Relaxed crystal structures

Tm11Rh4In9 (Cmmm), relaxed in r2SCAN:
{"group": "Cmmm", "cell": {"a": 14.359, "b": 21.504, "c": 3.601}, "sites": [["Tm", "2a", 0, 0, 0], ["Tm", "4g", 0.3123, 0, 0], ["Tm", "4i", 0, 0.1611, 0], ["Tm", "4i", 0, 0.3746, 0], ["Tm", "8p", 0.2475, 0.1689, 0], ["Rh", "8q", 0.1528, 0.3985, 0.5], ["In", "2c", 0.5, 0, 0.5], ["In", "8q", 0.105, 0.2629, 0.5], ["In", "8q", 0.1463, 0.0715, 0.5]]}

Mg4Rh5In (P4/mmm), relaxed in r2SCAN:
{"group": "P4/mmm", "cell": {"a": 3.119, "c": 15.518}, "sites": [["Mg", "2g", 0, 0, 0.0987], ["Mg", "2g", 0, 0, 0.295], ["Rh", "1c", 0.5, 0.5, 0], ["Rh", "2h", 0.5, 0.5, 0.197], ["Rh", "2h", 0.5, 0.5, 0.396], ["In", "1b", 0, 0, 0.5]]}

Mg4Rh5In (R-3m), relaxed in r2SCAN:
{"group": "R-3m", "cell": {"a": 4.405, "c": 26.958}, "sites": [["In", "3a", 0, 0, 0], ["Rh", "6c", 0, 0, 0.1006], ["Mg", "6c", 0, 0, 0.1999], ["Rh", "6c", 0, 0, 0.2995], ["Mg", "6c", 0, 0, 0.4015], ["Rh", "3b", 0, 0, 0.5]]}

Rh2In3 (P-3m1), relaxed in r2SCAN:
{"group": "P-3m1", "cell": {"a": 4.491, "c": 5.491}, "sites": [["Rh", "2d", "1/3", "2/3", 0.1498], ["In", "1a", 0, 0, 0], ["In", "2d", "1/3", "2/3", 0.6468]]}

Tm5Rh2In4 (Pbam), relaxed in r2SCAN:
{"group": "Pbam", "cell": {"a": 7.92, "b": 18.014, "c": 3.532}, "sites": [["Tm", "2a", 0, 0, 0], ["Tm", "4g", 0.1188, 0.4125, 0], ["Tm", "4g", 0.2498, 0.2214, 0], ["Rh", "4h", 0.0269, 0.3051, 0.5], ["In", "4h", 0.0688, 0.8501, 0.5], ["In", "4h", 0.2065, 0.5682, 0.5]]}

BaRh2In5 (Immm), relaxed in r2SCAN:
{"group": "Immm", "cell": {"a": 4.432, "b": 7.793, "c": 11.204}, "sites": [["Ba", "2a", 0, 0, 0], ["Rh", "4j", 0.5, 0, 0.2707], ["In", "2d", 0.5, 0, 0.5], ["In", "8l", 0, 0.1965, 0.3413]]}

Tm5InGa2 (I4/mcm), relaxed in r2SCAN:
{"group": "I4/mcm", "cell": {"a": 7.607, "c": 13.998}, "sites": [["Tm", "4c", 0, 0, 0], ["Tm", "16l", 0.166, 0.666, 0.1437], ["In", "4a", 0, 0, 0.25], ["Ga", "8h", 0.3749, 0.8749, 0]]}
